Relaxed structures: P42/nmc ZrO2(100) on P3121 AlAsO4(01-12)

4 cells of ZrO2(100) on 1 of AlAsO4(01-12), with [001] along [2-1-10]; the film is strained by −1.8% and −4.7% in the plane and +2.0% along its normal. The learned potential PET-MAD placed the film on the substrate, for up to three pairs of terminations. DFT then relaxed up to 6 Å on each side of the interface, with the rest of the substrate held and the rest of the film rigid, and the same atoms of each slab alone.

The interface (18 Al, 18 As, 160 O and 44 Zr atoms), relaxed in r2SCAN+rVV10:
240
Lattice="4.9585 0 0 0 14.1191 0 0 0 53.76" pbc="T T F"
O 3.459 9.316 6.872
O 2.095 3.025 7.338
O 4.76 0.698 7.777
O 4.281 5.431 7.766
O 1.508 7.55 7.789
As 2.613 8.801 8.145
As 3.171 4.163 8.172
Al 0.727 2.214 8.255
O 2.534 13.107 8.321
Al 0.78 6.212 8.629
O 0.008 12.183 8.634
As 4.095 13.603 8.729
O 4.285 3.105 8.874
O 1.953 4.907 9.036
O 1.782 10.094 8.963
Al 1.63 11.778 9.055
O 3.569 8.296 9.495
O 1.459 1.613 9.725
O 0.967 6.855 10.28
O 3.972 13.967 10.384
O 1.796 12.07 11.024
Al 3.614 8.933 11.107
O 4.242 5.036 11.193
As 1.125 1.987 11.323
O 4.547 10.475 11.431
Al 2.819 13.523 11.621
O 1.927 3.401 11.7
As 0.222 6.349 11.669
O 4.486 2.2 11.761
O 2.071 9.417 11.821
As 1.114 10.758 12.049
O 1.722 0.654 12.14
Al 3.6 3.691 12.058
O 4.238 7.649 12.125
O 1.236 5.972 12.962
O 3.72 13.052 13.036
O 1.241 11.162 13.681
O 3.716 4.123 13.755
O 1.759 2.447 14.592
O 4.201 9.442 14.576
Al 1.12 6.404 14.659
As 3.593 13.457 14.668
O 4.437 0.767 14.963
O 2.001 7.886 14.985
As 2.731 3.742 15.063
Al 0.239 10.801 15.063
O 2.001 13.716 15.14
O 4.437 6.716 15.162
Al 1.12 1.079 15.467
O 1.759 5.036 15.533
As 3.593 8.146 15.457
O 4.201 12.161 15.549
O 3.716 3.36 16.371
O 1.241 10.44 16.444
O 3.72 8.55 17.089
O 1.236 1.511 17.163
O 1.722 6.83 17.985
O 4.238 13.954 18
Al 3.6 3.792 18.067
As 1.114 10.845 18.076
O 4.48 5.274 18.394
O 1.958 12.274 18.372
As 0.252 1.13 18.471
Al 2.718 8.189 18.471
O 4.48 11.104 18.549
O 1.958 4.104 18.571
O 4.238 2.424 18.942
As 1.114 5.533 18.866
Al 3.6 12.586 18.875
O 1.722 9.549 18.957
O 1.236 0.748 19.779
O 3.72 7.828 19.853
O 1.241 5.938 20.498
O 3.716 13.018 20.571
O 4.244 4.227 21.386
O 1.71 11.37 21.384
Al 1.148 1.2 21.47
As 3.59 8.232 21.474
O 2.036 2.678 21.8
O 4.43 9.654 21.777
As 2.711 12.634 21.847
Al 0.253 5.598 21.917
O 1.997 8.492 21.91
O 4.463 1.508 21.961
As 3.628 2.935 22.256
Al 1.122 9.969 22.251
O 4.185 6.947 22.359
O 1.795 13.95 22.351
O 3.709 12.192 23.111
O 1.078 5.274 23.435
O 3.756 3.361 23.861
O 1.301 10.348 23.958
Al 3.699 12.724 24.763
O 4.185 8.792 24.853
O 4.657 0.046 25
O 1.894 1.613 25.096
As 1.327 5.604 25.054
O 2.279 6.97 25.175
As 0.297 10.036 25.256
Al 3.041 2.912 25.392
O 2.114 13.007 25.409
As 1.189 0.255 25.738
O 4.417 11.434 25.686
O 2.03 4.309 25.811
Al 3.76 7.471 25.934
O 4.893 6.025 25.981
O 4.265 2.539 26.524
O 1.07 9.528 26.637
O 0.997 0.271 27.419
O 3.839 7.775 27.661
Zr 4.67 2.645 28.408
O 1.06 4.323 28.447
O 3.565 4.356 28.435
O 3.717 11.315 28.443
Zr 0.063 9.572 28.509
Zr 4.86 6.033 28.552
O 1.186 11.357 28.585
Zr 4.815 13.003 28.643
O 3.718 0.713 28.68
O 1.175 7.742 28.678
O 1.144 2.297 30.084
Zr 2.302 4.266 30.068
O 3.564 9.409 30.121
Zr 2.449 11.258 30.14
O 3.539 6.156 30.165
O 1.122 13.331 30.214
Zr 2.608 0.778 30.424
O 3.623 2.652 30.374
O 1.017 5.956 30.385
Zr 2.298 7.783 30.361
O 1.059 9.598 30.379
O 3.619 12.974 30.411
O 3.877 0.745 32.096
Zr 0.041 2.546 32.111
O 1.437 4.159 32.092
O 1.435 11.412 32.104
Zr 0.052 13.06 32.136
O 1.402 0.756 32.21
O 3.887 4.311 32.226
Zr 4.921 6.012 32.198
O 1.371 7.788 32.176
O 3.832 7.797 32.178
Zr 4.935 9.558 32.193
O 3.886 11.264 32.179
Zr 2.471 0.736 33.985
O 1.043 2.501 33.985
O 3.545 2.501 33.986
Zr 2.471 4.265 33.985
O 1.043 6.031 33.985
O 3.545 6.031 33.986
Zr 2.471 7.795 33.985
O 1.043 9.56 33.985
O 3.545 9.56 33.986
Zr 2.471 11.325 33.985
O 1.043 13.09 33.985
O 3.545 13.09 33.986
O 1.435 0.729 35.82
O 3.891 0.73 35.82
Zr 0.009 2.495 35.819
O 1.435 4.258 35.82
O 3.891 4.26 35.82
Zr 0.009 6.025 35.819
O 1.435 7.788 35.82
O 3.891 7.79 35.82
Zr 0.009 9.555 35.819
O 1.435 11.318 35.82
O 3.891 11.319 35.82
Zr 0.009 13.085 35.819
Zr 2.471 0.736 37.654
O 1.043 2.501 37.654
O 3.545 2.501 37.655
Zr 2.471 4.265 37.654
O 1.043 6.031 37.654
O 3.545 6.031 37.655
Zr 2.471 7.795 37.654
O 1.043 9.56 37.654
O 3.545 9.56 37.655
Zr 2.471 11.325 37.654
O 1.043 13.09 37.654
O 3.545 13.09 37.655
O 1.435 0.729 39.488
O 3.891 0.73 39.488
Zr 0.009 2.495 39.488
O 1.435 4.258 39.488
O 3.891 4.26 39.488
Zr 0.009 6.025 39.488
O 1.435 7.788 39.488
O 3.891 7.79 39.488
Zr 0.009 9.555 39.488
O 1.435 11.318 39.488
O 3.891 11.319 39.488
Zr 0.009 13.085 39.488
Zr 2.471 0.736 41.322
O 1.043 2.501 41.322
O 3.545 2.501 41.323
Zr 2.471 4.265 41.322
O 1.043 6.031 41.322
O 3.545 6.031 41.323
Zr 2.471 7.795 41.322
O 1.043 9.56 41.322
O 3.545 9.56 41.323
Zr 2.471 11.325 41.322
O 1.043 13.09 41.322
O 3.545 13.09 41.323
O 3.909 0.734 43.102
Zr 4.934 2.498 43.069
O 3.909 4.264 43.102
Zr 4.934 6.028 43.069
O 3.909 7.794 43.102
Zr 4.934 9.558 43.069
O 3.909 11.324 43.102
Zr 4.934 13.088 43.069
O 1.45 0.736 43.177
O 1.45 4.266 43.177
O 1.45 7.796 43.177
O 1.45 11.326 43.177
O 0.946 2.5 44.98
O 3.432 2.499 45.009
O 0.946 6.03 44.98
O 3.432 6.029 45.009
O 0.946 9.559 44.98
O 3.432 9.559 45.009
O 0.946 13.089 44.98
O 3.432 13.089 45.009
Zr 2.259 0.734 45.198
Zr 2.259 4.264 45.198
Zr 2.259 7.794 45.198
Zr 2.259 11.324 45.198
Zr 4.715 2.5 46.605
Zr 4.715 6.03 46.605
Zr 4.715 9.559 46.605
Zr 4.715 13.089 46.605
O 1.041 0.736 46.849
O 1.041 4.266 46.849
O 1.041 7.795 46.849
O 1.041 11.325 46.849
O 3.583 0.734 46.914
O 3.583 4.264 46.914
O 3.583 7.794 46.914
O 3.583 11.323 46.914

The strained slab of P42/nmc ZrO2(100) alone (88 O and 44 Zr atoms), relaxed in r2SCAN+rVV10:
132
Lattice="4.9585 0 0 0 14.1191 0 0 0 32" pbc="T T F"
O 3.568 0.731 6.749
O 3.568 4.261 6.749
O 3.568 7.791 6.749
O 3.568 11.32 6.749
O 1.032 0.731 6.804
O 1.032 4.261 6.803
O 1.033 7.79 6.804
O 1.032 11.32 6.803
Zr 4.711 2.496 7.04
Zr 4.712 6.026 7.04
Zr 4.712 9.555 7.04
Zr 4.711 13.085 7.04
Zr 2.258 0.731 8.453
Zr 2.258 4.261 8.453
Zr 2.258 7.791 8.453
Zr 2.257 11.32 8.453
O 3.439 2.496 8.648
O 3.439 6.026 8.648
O 3.439 9.555 8.648
O 3.439 13.085 8.648
O 0.952 2.496 8.662
O 0.952 6.026 8.662
O 0.952 9.555 8.661
O 0.952 13.085 8.662
O 1.439 0.731 10.473
O 3.895 0.731 10.546
O 1.439 4.261 10.473
O 3.894 4.261 10.545
O 1.439 7.791 10.473
O 3.894 7.791 10.545
O 1.439 11.32 10.473
O 3.894 11.32 10.546
Zr 4.926 2.496 10.571
Zr 4.926 6.026 10.571
Zr 4.926 9.556 10.571
Zr 4.926 13.085 10.571
Zr 2.462 0.731 12.332
O 1.034 2.496 12.332
O 3.537 2.497 12.333
Zr 2.462 4.261 12.332
O 1.034 6.026 12.332
O 3.537 6.026 12.333
Zr 2.462 7.791 12.332
O 1.034 9.556 12.332
O 3.537 9.556 12.333
Zr 2.462 11.32 12.332
O 1.034 13.086 12.332
O 3.537 13.086 12.333
O 1.427 0.724 14.167
O 3.883 0.726 14.167
Zr 0 2.491 14.166
O 1.427 4.254 14.167
O 3.883 4.255 14.167
Zr 0 6.021 14.166
O 1.427 7.784 14.167
O 3.883 7.785 14.167
Zr 0 9.55 14.166
O 1.427 11.313 14.167
O 3.883 11.315 14.167
Zr 0 13.08 14.166
Zr 2.462 0.731 16
O 1.034 2.496 16.001
O 3.537 2.497 16.002
Zr 2.462 4.261 16
O 1.034 6.026 16.001
O 3.537 6.026 16.002
Zr 2.462 7.791 16
O 1.034 9.556 16.001
O 3.537 9.556 16.002
Zr 2.462 11.32 16
O 1.034 13.086 16.001
O 3.537 13.086 16.002
O 1.427 0.724 17.835
O 3.883 0.726 17.835
Zr 0 2.491 17.835
O 1.427 4.254 17.835
O 3.883 4.255 17.835
Zr 0 6.021 17.835
O 1.427 7.784 17.835
O 3.883 7.785 17.835
Zr 0 9.55 17.835
O 1.427 11.313 17.835
O 3.883 11.315 17.835
Zr 0 13.08 17.835
Zr 2.462 0.731 19.669
O 1.034 2.496 19.669
O 3.537 2.497 19.67
Zr 2.462 4.261 19.669
O 1.034 6.026 19.669
O 3.537 6.026 19.67
Zr 2.462 7.791 19.669
O 1.034 9.556 19.669
O 3.537 9.556 19.67
Zr 2.462 11.32 19.669
O 1.034 13.086 19.669
O 3.537 13.086 19.67
O 3.901 0.73 21.449
Zr 4.925 2.494 21.416
O 3.901 4.26 21.449
Zr 4.925 6.024 21.416
O 3.901 7.79 21.449
Zr 4.925 9.554 21.416
O 3.901 11.319 21.449
Zr 4.925 13.083 21.416
O 1.441 0.732 21.524
O 1.441 4.262 21.524
O 1.441 7.791 21.524
O 1.441 11.321 21.524
O 0.937 2.495 23.327
O 0.937 6.025 23.327
O 0.937 9.555 23.327
O 0.937 13.085 23.327
O 3.424 2.495 23.357
O 3.424 6.025 23.357
O 3.424 9.555 23.357
O 3.424 13.084 23.357
Zr 2.25 0.73 23.545
Zr 2.25 4.26 23.545
Zr 2.25 7.789 23.545
Zr 2.25 11.319 23.545
Zr 4.706 2.496 24.952
Zr 4.706 6.025 24.952
Zr 4.706 9.555 24.952
Zr 4.706 13.085 24.952
O 1.033 0.732 25.196
O 1.033 4.261 25.196
O 1.033 7.791 25.196
O 1.033 11.321 25.196
O 3.575 0.73 25.261
O 3.575 4.259 25.261
O 3.575 7.789 25.261
O 3.575 11.319 25.261
